Relaxed surfaces of Cs2GaAlTe4 (C2)

Miller indices refer to the conventional cell with roughly a = 8.0 Å, b = 13.0 Å, c = 6.8 Å, beta = 114.0°. A slab's termination, or an adsorbate's site, needn't be the most stable one. Unless it was free, the lattice is the bulk crystal's, which may come from another functional.

A (010) slab (2 Al, 4 Cs, 2 Ga and 8 Te atoms), relaxed in r2SCAN+rVV10 with the first 6 atoms held:
16
Lattice="6.6119 0 0 -3.2229 7.3159 0 0 0 26.4943" pbc="T T F"
Te 3.388 2.257 11.447
Te 0.001 5.059 11.447
Cs 0 0 11.715
Cs -1.611 3.658 14.779
Te 1.617 1.39 15.048
Te 1.772 5.925 15.048
Cs 3.306 0 8.253
Te 0.062 2.275 8.452
Te 3.327 5.041 8.452
Al -1.611 3.658 9.917
Ga 1.694 3.658 9.983
Al 3.306 0 16.523
Ga 0 0 16.586
Te 4.934 1.388 18.047
Te -1.545 5.928 18.047
Cs 1.694 3.658 18.24

A (100) slab (3 Al, 6 Cs, 3 Ga and 12 Te atoms), relaxed in r2SCAN+rVV10:
24
Lattice="6.6119 0 0 0 13.1777 0 0 0 26.4975" pbc="T T F"
Te 4.977 1.481 8.198
Te 1.679 11.666 8.231
Ga 0.025 0.011 9.555
Al 3.334 13.164 9.57
Cs 3.246 4.48 9.756
Cs 6.51 8.697 9.779
Te 1.691 1.422 11.071
Te 4.995 11.771 11.087
Te 6.518 5.131 11.808
Te 3.204 8.029 11.799
Cs 4.917 1.735 13.249
Al 1.611 6.523 13.249
Ga 4.917 6.644 13.249
Cs 1.611 11.454 13.249
Te 3.316 5.131 14.69
Te 0.019 8.029 14.698
Te 1.532 1.422 15.426
Te 4.84 11.771 15.411
Cs 6.589 4.48 16.742
Cs 3.325 8.697 16.718
Ga 3.198 0.011 16.942
Al 6.501 13.164 16.928
Te 4.858 1.481 18.3
Te 1.544 11.666 18.266

A (110) slab (2 Al, 4 Cs, 2 Ga and 8 Te atoms), relaxed in r2SCAN+rVV10 with the first 4 atoms held:
16
Lattice="6.6119 0 0 1.6945 7.5362 0 0 0 27.4614" pbc="T T F"
Te 1.693 0.626 12.483
Cs 3.306 4.218 12.875
Cs 6.612 7.301 14.586
Te 6.534 3.353 14.988
Cs 1.606 3.231 8.534
Te 3.312 6.845 8.608
Te 4.918 1.941 10.021
Al 4.998 7.464 10.512
Ga 8.302 7.524 10.558
Te 6.677 5.541 11.142
Te 3.239 5.982 16.319
Al 1.62 3.998 16.905
Ga 4.925 4.062 16.961
Te 3.301 2.043 17.422
Cs 6.587 0.753 18.932
Te 6.617 4.668 18.865

A (130) slab (3 Al, 6 Cs, 3 Ga and 12 Te atoms), relaxed in r2SCAN+rVV10 with the first 10 atoms held:
24
Lattice="6.6119 0 0 -1.5284 12.8 0 0 0 27.9107" pbc="T T F"
Te 3.311 6.95 11.956
Te 0.165 12.368 12.189
Te 0.078 4.566 13.387
Cs 3.389 10.571 13.581
Al 5 6.508 13.921
Ga 1.694 6.551 13.992
Cs 3.306 2.484 14.324
Te 0.001 8.497 14.513
Te -0.078 0.678 15.722
Te 3.388 6.096 15.955
Te 1.647 0.277 8.174
Te 3.448 10.732 9.689
Cs 1.672 3.636 9.993
Al 1.792 12.718 10.132
Ga -1.515 12.73 10.159
Cs 0.09 8.935 10.569
Te 4.953 1.89 10.758
Te 1.741 11.17 17.138
Cs -0.017 4.111 17.345
Al 1.61 0.327 17.738
Ga 4.914 0.333 17.793
Cs 4.993 9.421 17.916
Te 3.248 2.324 18.218
Te 5.066 12.776 19.737
